Relaxed surfaces of NiCe2Gd4O12 (P-1)

Miller indices refer to the conventional cell with roughly a = 6.5 Å, b = 6.4 Å, c = 6.5 Å, alpha = 98.4°, beta = 99.2°, gamma = 98.7°. A slab's termination, or an adsorbate's site, needn't be the most stable one. Unless it was free, the lattice is the bulk crystal's, which may come from another functional.

A (10-2) slab with H added as an adsorbate (6 Ce, 12 Gd, 1 H, 3 Ni and 36 O atoms, net moment 1 μB), relaxed in r2SCAN with the first 19 atoms held:
58
Lattice="6.4813 0 0 2.9036 13.152 0 0 0 23.9667" pbc="T T F"
O 4.129 3.696 6.823
O 7.256 5.803 6.78
O 4.05 7.449 6.759
O 7.347 9.264 6.975
O 0.51 1.729 7.386
Ce 3.026 5.608 7.404
O 4.64 0.339 7.587
Gd 2.889 1.935 7.6
Gd 6.245 3.939 7.654
Ce 6.178 7.564 7.697
Gd 6.545 11.272 7.769
Gd 2.897 9.119 7.92
Ni 6.43 0.078 7.995
O 4.784 12.865 8.166
O 8.832 11.413 8.288
O 2.01 3.941 8.449
O 5.048 9.483 8.361
O 5.046 5.742 8.567
O 2.165 7.14 8.886
O 6.371 0.295 9.768
O 3.266 1.865 9.777
O 6.221 3.657 9.952
O 6.348 11.262 9.96
O 6.563 7.836 10.224
O 2.578 9.313 10.226
Ce 2.203 0.014 10.468
Gd 1.949 3.65 10.726
Ni 1.946 7.571 10.727
Gd 4.959 9.428 10.669
Gd 8.415 11.471 10.739
Gd 5.426 5.737 10.791
Ce 5.292 2.04 10.992
O 1.319 5.832 11.239
O 3.831 7.336 11.272
O 4.024 3.887 11.532
O 4.108 11.511 11.53
O 1.097 1.647 11.575
O 4.252 0.17 11.702
O 8.212 7.984 12.585
O 5.357 9.456 12.946
O 5.333 5.69 13.102
O 8.227 11.198 13.085
O 1.572 3.746 13.186
O 5.59 2.283 13.325
Gd 7.496 5.956 13.525
Ni 1.059 1.925 13.564
Gd 3.825 3.839 13.714
Ce 4.203 7.555 13.737
Gd 3.989 11.237 13.761
Gd 4.623 0.218 13.878
O 2.881 1.694 14.054
Ce 7.379 9.419 14.051
O 0.451 0.212 14.155
O 3.048 5.918 14.501
O 6.357 7.67 14.725
O 3.081 9.338 14.681
O 6.147 11.566 14.947
H 5.902 11.783 15.853

A (10-2) slab with H added as an adsorbate (6 Ce, 12 Gd, 1 H, 3 Ni and 36 O atoms, net moment 1 μB), relaxed in r2SCAN with the first 19 atoms held:
58
Lattice="6.4813 0 0 2.9036 13.152 0 0 0 23.9667" pbc="T T F"
O 4.129 3.696 6.823
O 7.256 5.803 6.78
O 4.05 7.449 6.759
O 7.347 9.264 6.975
O 0.51 1.729 7.386
Ce 3.026 5.608 7.404
O 4.64 0.339 7.587
Gd 2.889 1.935 7.6
Gd 6.245 3.939 7.654
Ce 6.178 7.564 7.697
Gd 6.545 11.272 7.769
Gd 2.897 9.119 7.92
Ni 6.43 0.078 7.995
O 4.784 12.865 8.166
O 8.832 11.413 8.288
O 2.01 3.941 8.449
O 5.048 9.483 8.361
O 5.046 5.742 8.567
O 2.165 7.14 8.886
O 6.369 0.31 9.769
O 3.264 1.881 9.778
O 6.188 3.662 9.975
O 6.362 11.266 9.957
O 6.554 7.828 10.214
O 2.586 9.313 10.214
Ce 2.205 0.01 10.478
Gd 1.93 3.668 10.668
Ni 1.942 7.586 10.735
Gd 4.958 9.434 10.665
Gd 8.435 11.469 10.743
Gd 5.417 5.755 10.817
Ce 5.269 2.02 11.01
O 1.31 5.844 11.275
O 3.819 7.327 11.295
O 4.147 11.542 11.525
O 1.079 1.697 11.593
O 3.951 3.88 11.586
O 4.246 0.175 11.698
O 8.179 8.087 12.561
O 5.314 9.418 12.901
O 8.327 11.219 13.024
O 5.4 5.594 13.146
H 6.836 3.806 13.211
O 1.329 3.759 13.295
O 5.584 2.31 13.372
Ni 1.003 1.818 13.601
Gd 7.499 6.194 13.568
Gd 3.842 3.853 13.739
Ce 4.206 7.614 13.775
Gd 4.091 11.23 13.823
Gd 4.546 0.102 13.914
O 2.841 1.695 13.997
Ce 7.322 9.612 14.075
O 0.412 0.184 14.201
O 3.037 5.888 14.463
O 6.296 7.748 14.726
O 3.107 9.333 14.687
O 6.215 11.469 14.662

A (10-2) slab with H added as an adsorbate (6 Ce, 12 Gd, 1 H, 3 Ni and 36 O atoms, net moment 1 μB), relaxed in r2SCAN with the first 19 atoms held:
58
Lattice="6.4813 0 0 2.9036 13.152 0 0 0 23.9667" pbc="T T F"
O 4.129 3.696 6.823
O 7.256 5.803 6.78
O 4.05 7.449 6.759
O 7.347 9.264 6.975
O 0.51 1.729 7.386
Ce 3.026 5.608 7.404
O 4.64 0.339 7.587
Gd 2.889 1.935 7.6
Gd 6.245 3.939 7.654
Ce 6.178 7.564 7.697
Gd 6.545 11.272 7.769
Gd 2.897 9.119 7.92
Ni 6.43 0.078 7.995
O 4.784 12.865 8.166
O 8.832 11.413 8.288
O 2.01 3.941 8.449
O 5.048 9.483 8.361
O 5.046 5.742 8.567
O 2.165 7.14 8.886
O 6.357 0.302 9.774
O 3.261 1.87 9.785
O 6.213 3.643 9.964
O 6.361 11.261 9.959
O 6.55 7.831 10.206
O 2.576 9.322 10.222
Ce 2.202 0.005 10.461
Gd 4.952 9.418 10.648
Gd 1.937 3.657 10.721
Ni 1.937 7.582 10.73
Gd 8.425 11.474 10.749
Gd 5.419 5.742 10.795
Ce 5.279 2.036 11.022
O 1.31 5.844 11.248
O 3.811 7.326 11.271
O 4.013 3.888 11.542
O 4.133 11.525 11.526
O 1.087 1.63 11.616
O 4.204 0.171 11.73
O 8.18 8.04 12.574
O 5.321 9.408 12.894
O 5.332 5.682 13.115
O 8.344 11.282 13.081
O 1.548 3.785 13.178
O 5.587 2.27 13.351
Gd 7.484 6.047 13.534
Ni 1.048 2.032 13.572
Gd 3.837 3.883 13.716
Ce 4.195 7.565 13.756
Gd 4.093 11.124 13.77
Gd 4.46 0.115 13.91
O 2.826 1.74 14.083
Ce 7.328 9.553 14.058
O 0.509 0.294 14.418
O 3.031 5.908 14.506
O 6.328 7.732 14.714
O 3.089 9.33 14.675
O 6.151 11.5 14.654
H 1.089 0.374 15.188

A (10-2) slab with H added as an adsorbate (6 Ce, 12 Gd, 1 H, 3 Ni and 36 O atoms, net moment 1 μB), relaxed in r2SCAN with the first 19 atoms held:
58
Lattice="6.4813 0 0 2.9036 13.152 0 0 0 23.9667" pbc="T T F"
O 4.129 3.696 6.823
O 7.256 5.803 6.78
O 4.05 7.449 6.759
O 7.347 9.264 6.975
O 0.51 1.729 7.386
Ce 3.026 5.608 7.404
O 4.64 0.339 7.587
Gd 2.889 1.935 7.6
Gd 6.245 3.939 7.654
Ce 6.178 7.564 7.697
Gd 6.545 11.272 7.769
Gd 2.897 9.119 7.92
Ni 6.43 0.078 7.995
O 4.784 12.865 8.166
O 8.832 11.413 8.288
O 2.01 3.941 8.449
O 5.048 9.483 8.361
O 5.046 5.742 8.567
O 2.165 7.14 8.886
O 6.363 0.308 9.771
O 3.256 1.872 9.786
O 6.202 3.649 9.963
O 6.367 11.264 9.955
O 6.553 7.83 10.217
O 2.58 9.314 10.22
Ce 2.201 0.003 10.466
Gd 1.922 3.657 10.733
Ni 1.941 7.577 10.736
Gd 4.96 9.426 10.658
Gd 8.438 11.462 10.729
Gd 5.413 5.752 10.795
Ce 5.265 2.035 10.996
O 1.305 5.839 11.258
O 3.816 7.332 11.271
O 3.995 3.891 11.545
O 4.151 11.532 11.519
O 1.081 1.65 11.623
O 4.22 0.183 11.722
O 8.198 8.017 12.59
O 5.329 9.427 12.901
O 8.36 11.204 13.019
O 5.312 5.666 13.12
O 1.553 3.737 13.221
O 5.505 2.297 13.352
Gd 7.471 6.026 13.543
Ni 0.912 1.961 13.576
Gd 3.846 3.952 13.71
Ce 4.182 7.613 13.757
Gd 4.127 11.219 13.805
Gd 4.667 0.02 13.876
Ce 7.339 9.539 14.065
O 0.429 0.253 14.201
O 2.719 1.618 14.308
O 3.023 5.928 14.505
O 6.312 7.714 14.707
O 3.114 9.362 14.687
O 6.238 11.49 14.66
H 2.355 1.051 15.006

A (10-2) slab (6 Ce, 12 Gd, 3 Ni and 36 O atoms), relaxed in r2SCAN with the first 19 atoms held:
57
Lattice="6.4813 0 0 2.9036 13.152 0 0 0 23.9667" pbc="T T F"
O 4.129 3.696 6.823
O 7.256 5.803 6.78
O 4.05 7.449 6.759
O 7.347 9.264 6.975
O 0.51 1.729 7.386
Ce 3.026 5.608 7.404
O 4.64 0.339 7.587
Gd 2.889 1.935 7.6
Gd 6.245 3.939 7.654
Ce 6.178 7.564 7.697
Gd 6.545 11.272 7.769
Gd 2.897 9.119 7.92
Ni 6.43 0.078 7.995
O 4.784 12.865 8.166
O 8.832 11.413 8.288
O 2.01 3.941 8.449
O 5.048 9.483 8.361
O 5.046 5.742 8.567
O 2.165 7.14 8.886
O 6.389 0.331 9.778
O 3.207 1.858 9.798
O 6.192 3.631 9.955
O 6.365 11.255 9.95
O 6.544 7.826 10.206
O 2.57 9.312 10.219
Ce 5.13 13.108 10.462
Gd 1.902 3.689 10.724
Ni 1.932 7.575 10.733
Gd 4.947 9.401 10.667
Gd 8.443 11.464 10.74
Gd 5.398 5.752 10.8
Ce 5.213 2.044 11.003
O 1.293 5.84 11.247
O 3.8 7.326 11.26
O 3.979 3.899 11.515
O 4.152 11.521 11.509
O 4.235 0.143 11.667
O 1.049 1.671 11.685
O 8.179 8.01 12.58
O 5.298 9.41 12.899
O 8.333 11.208 13.014
O 5.296 5.668 13.105
O 1.511 3.739 13.174
O 5.559 2.289 13.303
Ni 1.009 1.922 13.466
Gd 7.447 6.031 13.548
Gd 3.798 3.883 13.696
Ce 4.166 7.589 13.771
Gd 4.1 11.215 13.811
Gd 4.556 0.065 13.864
O 2.796 1.661 13.875
O 0.447 0.266 14.066
Ce 7.318 9.544 14.061
O 2.997 5.888 14.493
O 6.217 11.455 14.642
O 6.293 7.702 14.705
O 3.089 9.348 14.685
